Relaxed structures: amorphous Si27Ge12Te61 oxide

A learned potential made each cell by melting and quenching, and DFT then relaxed it at 0 K.

A cell of the glass, with its volume free (Ge4O66Si9Te20), relaxed in r2SCAN+rVV10:
99
Lattice="11.3834 0 0 0 11.3834 0 0 0 11.3834" pbc="T T T"
Ge 6.494 4.549 0.047
O 8.082 3.611 0.218
O 7.811 9.838 0.528
O 4.948 10.341 0.458
O 9.821 1.67 0.744
O 3.232 7.621 0.694
O 0.961 0.78 0.842
Te 0.09 2.631 0.829
Si 4.113 2.515 0.948
O 5.701 2.938 0.912
Te 7.917 1.933 0.982
O 6.038 8.025 1.398
O 10.305 9.666 1.497
O 3.877 1.031 1.562
O 3.135 3.589 1.679
O 6.626 5.361 1.716
Te 5.031 6.461 1.657
Si 4.517 10.947 1.926
Te 0.606 8.714 2.079
Te 8.585 9.204 2.109
O 1.108 5.109 2.318
O 10.726 7.218 2.268
O 5.89 11.357 2.704
O 8.076 2.539 2.788
O 3.48 10.095 2.787
O 9.608 4.721 2.889
O 8.409 10.894 3.007
Ge 2.267 3.907 3.219
O 1.753 7.505 3.382
Te 11.166 5.732 3.532
O 0.583 9.699 3.697
Si 8.634 3.708 3.763
Si 6.97 11.001 3.838
Te 1.762 0.563 3.87
O 2.602 2.25 3.9
O 3.327 4.997 4.09
O 0.571 3.793 4.216
O 0.005 1.244 4.28
O 6.751 9.477 4.353
O 7.398 4.424 4.525
Te 2.504 8.685 4.651
O 9.569 3.061 4.945
O 6.466 6.871 4.934
O 7.04 0.755 4.973
Si 11.142 2.658 5.082
O 3.654 7.287 5.245
Si 6.914 5.463 5.649
Ge 2.928 5.598 5.717
O 2 0.238 5.782
O 1.201 6.072 5.809
O 4.648 0.321 5.854
Te 6.188 8.474 5.998
O 2.613 3.845 6.207
Si 6.148 0.731 6.348
O 1.316 8.635 6.292
O 5.671 4.858 6.541
O 8.052 8.444 6.459
O 0.217 2.633 6.61
O 10.326 7.191 6.564
O 8.168 5.769 6.651
Te 3.284 10.874 7.106
Si 8.803 7.176 7.166
O 6.304 2.061 7.258
O 6.667 10.821 7.252
O 8.862 0.93 7.368
O 3.384 6.077 7.445
Te 0.672 7.182 7.358
Te 1.929 2.95 7.661
O 5.976 7.279 7.661
Te 8.445 2.597 8.112
Te 5.07 5.67 8.211
Te 10.905 10.47 8.185
O 3.689 0.869 8.27
O 1.655 10.764 8.307
O 3.954 3.544 8.384
O 0.993 4.334 8.63
O 11.337 8.677 8.637
Ge 7.769 11.21 8.644
O 8.74 7.387 8.771
O 9.106 10.108 8.919
O 10.145 2.668 9.001
O 10.114 5.21 9.035
Te 5.021 2.264 9.315
O 7.784 1.482 9.534
Si 11.085 3.861 9.623
O 6.165 3.818 9.725
O 4.252 8.856 9.668
O 6.499 10.727 9.828
O 11.197 11.237 9.941
Te 9.298 6.377 10.278
Te 1.631 0.278 10.448
O 0.724 2.546 10.413
Te 2.686 8.207 10.426
O 7.545 5.839 10.462
O 3.666 2.476 10.758
Te 6.123 9.192 10.894
O 1.941 9.857 11.132
O 10.793 4.322 11.207
O 4.962 5.645 11.288

A cell of the glass, with its volume free (Ge4O66Si9Te20), relaxed in r2SCAN+rVV10:
99
Lattice="11.523 0 0 0 11.523 0 0 0 11.523" pbc="T T T"
O 9.537 1.469 0.102
Te 7.511 9.075 0.076
O 8.848 4.208 0.176
O 3.786 7.977 0.259
Te 10.588 11.501 0.439
O 2.68 0.498 0.55
O 10.683 6.033 0.902
O 5.627 10.191 0.871
O 6.758 7.438 0.968
O 4.2 4.374 1.194
Si 11.322 7.466 1.221
O 6.752 3.826 1.44
Te 4.045 9.453 1.455
Te 8.522 3.083 1.787
O 0.181 0.402 1.907
O 10.726 3.412 1.956
O 1.226 7.3 2.029
Te 2.012 1.409 2.111
O 10.269 8.339 2.126
O 9.162 10.959 2.056
O 4.108 1.921 2.222
Ge 5.243 3.332 2.246
Ge 6.511 7.652 2.692
O 4.845 8.359 2.819
Te 2.456 6.14 2.979
O 6.41 1.933 3.141
O 1.453 4.614 3.076
O 2.495 0.068 3.243
O 8.736 4.311 3.249
O 7.72 8.927 3.193
Te 9.443 9.634 3.303
Te 5.204 0.509 3.443
Te 10.74 4.493 3.523
O 4.87 4.249 3.705
O 6.762 6.443 3.839
O 1.824 6.889 4.62
O 6.351 10.915 4.578
O 10.954 3.171 4.793
O 4.409 1.365 4.947
Te 6.253 4.716 4.966
O 8.756 0.124 5.093
O 4.856 5.914 5.58
O 3.188 9.346 5.604
Si 7.345 11.18 5.839
Te 10.406 0.901 5.956
Ge 2.205 7.969 5.975
Te 2.625 11.293 5.961
O 2.057 1.873 6.113
O 5.693 3.357 6.292
O 2.85 4.386 6.382
O 0.586 8.483 6.483
Ge 5.118 1.673 6.642
Te 7.424 7.736 6.672
O 7.645 9.826 6.671
O 6.629 0.766 6.792
Si 3.849 5.564 6.808
Te 1.252 3.335 6.912
O 10.534 10.659 6.861
O 7.133 5.718 6.974
O 4.111 0.048 7.064
O 9.057 1.682 7.087
O 2.984 6.923 7.153
Si 0.248 9.773 7.437
O 1.591 10.694 7.487
O 11.434 1.682 7.577
O 5.882 8.061 7.67
O 8.79 7.677 8.043
O 4.539 2.328 8.226
O 4.688 5.313 8.191
Te 6.455 4.632 8.642
O 1.988 3.182 8.656
Te 5.606 9.966 8.683
Te 9.774 1.642 8.928
O 11.471 9.273 8.955
Si 3.253 2.284 9.19
O 10.052 3.451 9.248
O 3.926 9.376 9.201
O 2.731 0.777 9.442
O 7.756 1.913 9.368
Si 8.718 6.905 9.49
O 7.336 6.069 9.58
O 10.03 5.951 9.744
O 1.942 7.657 9.675
O 5.495 0.152 9.917
Te 3.795 7.336 9.943
O 6.307 8.811 10.149
Si 0.939 8.834 10.161
O 5.615 4.497 10.42
O 8.051 10.884 10.426
O 3.547 2.947 10.634
Si 1.902 0.194 10.67
O 0.416 0.848 10.725
O 3.159 5.622 10.713
O 8.808 8.011 10.672
O 1.78 10.105 10.686
Te 7 0.887 10.765
Te 10.561 4.6 10.997
Si 4.155 4.385 11.104
O 0.077 8.321 11.412

A cell of the glass, with its volume free (Ge4O68Si9Te21), relaxed in r2SCAN+rVV10:
102
Lattice="11.5504 0 0 0 11.5504 0 0 0 11.5504" pbc="T T T"
Te 10.794 1.272 0.264
Te 6.846 3.601 0.479
O 11.098 4.793 0.485
Si 5.772 0.757 0.625
O 1.168 6.99 0.571
O 4.013 7.349 0.777
O 2.857 4.878 0.87
O 7.427 5.51 0.954
O 11.244 11.15 1.014
O 8.689 10.147 1.071
O 4.64 1.665 1.384
Te 5.237 8.653 1.415
O 9.148 1.241 1.463
O 2.23 0.585 1.6
O 1.786 9.112 1.72
O 6.754 0.221 1.819
Te 2.471 6.428 1.999
Si 8.345 11.46 1.969
Si 11.164 4.674 2.106
O 0.028 3.09 2.46
Te 8.122 6.362 2.47
O 6.275 7.597 2.535
O 9.737 5.04 2.738
O 0.871 5.473 2.791
Te 3.434 1.119 2.904
O 10.659 9.076 2.957
O 3.061 3.091 3.076
Te 0.81 10.005 3.112
O 4.037 5.553 3.229
O 8.58 11.073 3.52
O 5.55 3.261 3.64
O 7.26 5.289 3.737
Si 4.135 4.082 3.855
O 2.904 10.421 3.959
O 1.589 1.233 4.078
Te 0.832 2.92 4.219
Ge 9.467 9.728 4.214
O 8.473 8.218 4.306
Te 7.277 3.275 4.383
O 1.352 8.392 4.482
O 10.681 2.2 4.789
Te 4.1 7.692 4.811
O 10.923 10.701 4.931
O 6.769 1.604 5.439
O 3.822 4.079 5.435
O 2.819 6.498 5.628
Te 0.581 7.092 5.721
Ge 2.823 10.567 5.693
O 10.521 8.156 5.807
O 5.284 6.708 5.856
O 7.001 4.214 6.029
O 9.194 5.849 6.082
O 3.76 9.055 6.148
O 8.933 9.92 6.119
O 3.86 0.278 6.298
Te 8.562 7.835 6.286
Si 10.507 2.284 6.42
O 1.347 10.727 6.628
O 9.215 3.212 6.726
Si 8.412 4.631 6.79
Te 10.872 10.499 6.812
O 0.279 3.06 6.878
Te 3.948 5.37 6.94
O 10.284 0.806 7.059
Te 6.903 1.166 7.331
O 1.082 7.838 7.345
O 2.662 2.274 7.417
O 2.075 4.86 7.435
O 6.428 10.97 7.438
Si 3.763 1.117 7.689
O 5.202 1.893 7.854
O 9.46 7.786 8.102
O 3.646 6.938 8.199
O 7.972 4.948 8.304
Te 1.521 3.356 8.475
Te 2.8 8.595 8.496
O 6.951 8.166 8.922
O 3.306 0.225 8.957
Si 8.504 7.938 9.4
O 10.361 4.737 9.524
O 4.438 9.012 9.595
Si 8.764 5.017 9.72
O 3.277 3.465 9.778
Te 6.136 9.71 9.851
O 1.929 7.897 10.035
O 1.462 5.12 10.069
O 8.837 9.296 10.19
O 8.64 6.552 10.277
O 9.917 0.178 10.507
O 1.003 1.203 10.515
O 8.132 3.834 10.647
Te 3.613 5.11 10.642
Te 11.499 6.026 10.621
O 2.173 10.282 10.84
Te 2.728 0.534 10.889
O 5.39 4.394 11.14
O 6.523 1.792 11.159
O 11.18 8.897 11.183
O 6.36 8.551 11.442
Ge 9.926 10.114 11.365
O 5.12 11.03 11.422
Ge 1.357 8.823 11.522

A cell of the glass, with its volume free (Ge4O66Si9Te20), relaxed in r2SCAN+rVV10:
99
Lattice="11.5312 0 0 0 11.5312 0 0 0 11.5312" pbc="T T T"
O 6.39 1.383 0.083
Te 8.244 1.903 0.239
O 6.738 8.029 0.274
O 11.232 7.339 0.374
Si 7.134 9.528 0.812
O 0.475 2.351 0.889
O 6.307 5.331 1.043
O 11.061 4.814 1.053
O 8.9 6.299 1.172
Te 2.096 8.248 1.214
Si 10.506 6.309 1.404
Ge 7.248 6.76 1.362
O 3.938 7.828 1.58
O 8.522 9.27 1.607
O 1.866 6.317 1.682
Te 10.296 10.165 1.718
O 0.74 11.215 1.742
O 5.947 10.088 1.823
O 9.396 0.243 1.949
Te 3.479 5.276 1.912
O 2.509 3.716 2.049
O 3.276 10.219 2.088
O 7.579 2.098 2.262
Te 0.254 3.572 2.372
O 9.994 2.86 2.497
O 6.705 7.412 2.903
O 10.745 6.7 2.973
Te 4.638 9.281 2.97
O 1.497 8.455 3.173
Te 5.561 1.804 3.349
Te 1.644 11.446 3.324
Te 8.92 1.687 3.638
O 1.078 1.801 3.59
O 5.915 3.669 3.681
O 3.626 5.646 3.802
Ge 0.447 7.348 4.039
O 4.804 10.961 4.172
O 6.947 1.025 4.374
O 0.105 10.961 4.402
Si 7.117 7.198 4.469
O 8.428 3.288 4.619
O 7.512 5.647 4.573
Si 7.058 4.128 4.772
O 1.18 5.957 4.793
O 8.356 8.151 4.883
O 4.495 1.755 4.999
Si 2.64 5.326 5.068
O 2.388 3.724 5.217
O 5.793 7.553 5.335
O 11.209 8.209 5.357
Te 1.437 2.185 5.714
O 11.201 2.831 5.693
O 2.074 9.301 5.694
Ge 0.124 9.89 5.827
Te 5.132 0.086 5.952
O 6.385 3.939 6.234
O 9.845 10.2 6.174
O 3.353 5.85 6.397
O 4.687 9.705 6.607
O 3.31 0.186 6.715
Te 8.928 8.632 6.73
O 7.205 9.483 6.912
Ge 5.804 8.248 6.968
Te 2.655 9.973 7.344
O 0.795 10.673 7.305
O 7.941 2.184 7.356
Si 7.072 3.53 7.638
O 1.195 2.783 7.704
O 7.009 7.076 7.731
O 10.37 1.251 7.847
Te 10.82 3.071 7.797
Si 3.407 6.408 7.923
O 4.411 7.682 7.948
O 8.112 4.704 8.081
Te 8.447 0.535 8.228
O 1.869 6.939 8.253
O 6.384 0.319 8.807
O 5.996 3.288 8.788
Si 7.763 6.131 8.816
O 9.25 9.662 8.782
O 3.859 5.312 8.99
Te 4.068 3.33 9.32
O 9.154 6.815 9.265
O 11.446 8.286 9.451
O 11.168 3.123 9.831
O 8.718 1.293 9.906
Te 0.894 6.701 9.929
O 6.766 5.778 10.049
O 4.172 1.441 10.149
Te 9.677 8.605 10.259
Te 5.532 0.077 10.462
O 2.29 3.598 10.544
Te 1.078 2.19 10.629
O 2.362 7.434 10.807
O 4.894 3.964 10.959
Si 6.388 4.613 11.1
O 7.266 10.527 11.099
O 7.681 3.612 11.161
O 10.502 10.254 11.368

A cell of the glass, with its volume free (Ge4O66Si9Te20), relaxed in r2SCAN+rVV10:
99
Lattice="11.5852 0 0 0 11.5852 0 0 0 11.5852" pbc="T T T"
Ge 3.73 3.419 0.014
Ge 7.967 3.58 0
O 7.061 5.089 0.291
O 6.545 2.482 0.422
O 2.07 3.24 0.529
O 1.995 10.8 0.46
Si 1.117 4.539 0.738
O 8.556 9.429 0.737
Te 4.986 8.721 0.812
Te 8.265 11.261 0.782
O 8.931 2.678 1.245
O 10.078 0.109 1.354
O 1.945 5.752 1.442
O 4.848 0.863 1.514
O 4.537 3.794 1.531
Te 10.721 8.727 1.528
O 11.465 4.172 1.734
O 10.219 6.905 1.659
Te 10.6 1.935 1.772
Ge 2.084 10.041 2.042
O 5.371 7.306 2.125
O 0.962 8.662 2.217
O 3.665 9.27 2.306
Te 5.461 2.377 2.417
Te 10.32 5.428 3.068
Si 1.913 5.78 3.091
O 7.148 8.831 3.177
O 1.743 11.218 3.228
O 10.076 9.061 3.317
O 9.501 2.022 3.48
O 0.391 6.235 3.511
O 3.91 2.17 3.585
O 2.187 4.249 3.552
Si 6.115 7.625 3.552
O 2.991 6.718 3.809
O 8.263 11.144 4.045
Ge 8.542 9.395 4.085
Si 2.596 2.858 4.221
O 6.893 6.374 4.225
O 1.27 1.904 4.259
O 10.876 11.54 4.369
O 9.565 6.587 4.542
O 10.939 4.122 4.648
O 5.056 8.154 4.701
Te 3.202 8.448 4.764
Te 9.18 0.944 4.982
O 7.332 1.814 4.968
Te 1.01 0.174 5.074
O 7.99 4.288 5.335
Te 8.195 6.154 5.742
O 8.335 8.712 5.677
O 2.94 3.101 5.791
O 3.705 10.191 5.842
Si 7.094 3.064 5.947
O 5.532 3.529 6.047
O 0.984 5.931 6.198
Te 11.396 4.423 6.412
O 3.105 7.521 6.457
O 4.743 1.143 6.569
Si 4.244 2.694 6.64
O 0.195 1.185 6.724
O 6.242 10.578 6.938
O 9.9 5.389 6.992
Si 1.995 6.659 7.283
O 2.475 0.415 7.361
Te 4.271 11.059 7.395
O 7.608 2.712 7.452
Te 7.337 9.171 7.512
O 8.788 10.478 7.635
O 3.91 3.253 8.131
O 2.646 5.562 8.243
O 1.081 7.703 8.17
O 11.277 10.606 8.17
Te 0.905 0.413 8.456
O 9.89 8.21 8.478
Te 4.536 4.951 8.785
Si 7.021 2.631 8.961
O 6.196 1.248 9.209
O 7.3 6.295 9.197
Te 11.209 7.117 9.284
O 6.068 3.863 9.378
Te 9.564 10.035 9.364
O 2.018 10.442 9.423
O 7.668 9.324 9.498
O 8.314 2.821 9.962
Te 10.69 3.686 10.133
O 3.788 4.804 10.512
O 8.571 0.117 10.591
O 4.313 10.959 10.563
O 4.11 1.953 10.739
O 0.526 4.857 10.818
O 11.475 8.161 10.754
Si 2.85 10.236 10.769
Te 7.459 6.769 10.931
Te 5.584 0.772 11.064
O 5.607 7.367 11.094
O 11.036 2.217 11.204
O 9.487 4.685 11.162
O 3.378 8.71 11.263

A cell of the glass, with its volume free (Ge4O68Si9Te21), relaxed in r2SCAN+rVV10:
102
Lattice="11.6126 0 0 0 11.6126 0 0 0 11.6126" pbc="T T T"
Te 1.401 6.859 0.002
Te 9.769 8.577 0.137
Te 6.653 2.656 0.213
Si 4.054 9.403 0.346
O 2.448 9.378 0.621
O 7.355 4.813 0.924
O 3.115 6.309 0.943
O 0.517 11.493 0.886
O 8.927 6.888 1.022
Te 4.077 4.736 1.241
O 5.171 2.331 1.585
O 7.713 2.476 1.828
O 0.755 7.209 1.752
O 4.824 9.144 1.751
O 2.672 3.671 2.025
Te 1.152 10.249 2.094
O 7.448 9.166 2.354
O 6.025 6.972 2.637
Si 5.94 8.602 2.743
O 10.083 9.757 2.67
O 2.73 11.304 2.665
Te 8.314 4.172 2.753
O 5.93 11.53 2.981
O 6.452 4.344 3.285
O 4.048 5.31 3.301
Si 0.557 6.621 3.266
Te 5.661 1.645 3.394
O 0.938 5.049 3.438
O 10.557 6.725 3.449
Te 8.588 10.049 3.632
O 1.201 2.268 3.691
O 0.49 11.263 3.762
O 3.739 1.904 3.878
Te 2.363 3.819 3.925
O 8.586 2.843 4.109
Te 2.107 0.606 4.256
Te 5.67 5.771 4.298
O 1.367 7.568 4.307
O 5.719 8.998 4.301
O 8.108 5.764 4.427
Ge 9.371 6.908 4.703
O 8.728 8.545 4.845
O 5.028 4.215 5.485
Si 9.14 2.795 5.635
O 4.418 11.014 5.559
O 10.048 1.482 5.726
Te 0.5 8.816 5.663
Si 5.092 9.536 5.682
O 10.014 4.148 5.878
O 1.958 9.969 6.027
O 10.367 6.801 6.206
O 4.027 8.414 6.173
O 7.828 2.815 6.571
O 5.76 1.177 6.721
O 6.24 9.707 6.818
Te 11.442 0.654 6.906
O 0.599 2.44 6.992
Ge 10.756 5.238 6.987
O 0.868 4.968 7.109
O 1.427 7.912 7.061
Ge 4.598 4.316 7.177
Si 2.854 8.898 7.229
Te 4.001 0.416 7.264
O 10.981 9.679 7.315
O 3.047 3.455 7.356
Si 6.712 2.213 7.567
O 4.466 5.971 7.63
Si 1.479 3.578 7.744
O 8.385 9.149 7.928
O 3.573 10.267 7.993
O 9.966 0.459 8.076
O 5.793 3.453 8.128
Si 6.797 9.264 8.266
O 1.108 0.306 8.397
O 10.096 5.477 8.579
Te 10.076 8.606 8.555
O 6.138 7.814 8.666
O 3.145 8.011 8.679
O 7.436 1.482 8.807
O 9.747 2.924 8.881
O 4.694 0.807 9.067
O 1.239 3.622 9.352
Te 4.55 7.009 9.361
O 6.591 10.322 9.462
Te 9.195 1.184 9.709
O 10.273 9.794 10.037
Te 9.682 4.367 10.148
O 8.009 5.375 10.063
Ge 5.591 11.514 10.264
Te 0.976 11.611 10.327
O 11.212 1.302 10.455
O 8.404 8.062 10.518
O 2.292 1.36 10.639
O 4.579 8.284 10.912
O 8.606 2.795 11.025
O 11.084 7.426 11.034
Te 1.549 3.128 11.18
O 3.316 3.852 11.17
O 6.71 0.771 11.362
O 4.426 10.866 11.366
O 0.785 5.111 11.531
Te 7.41 6.486 11.559
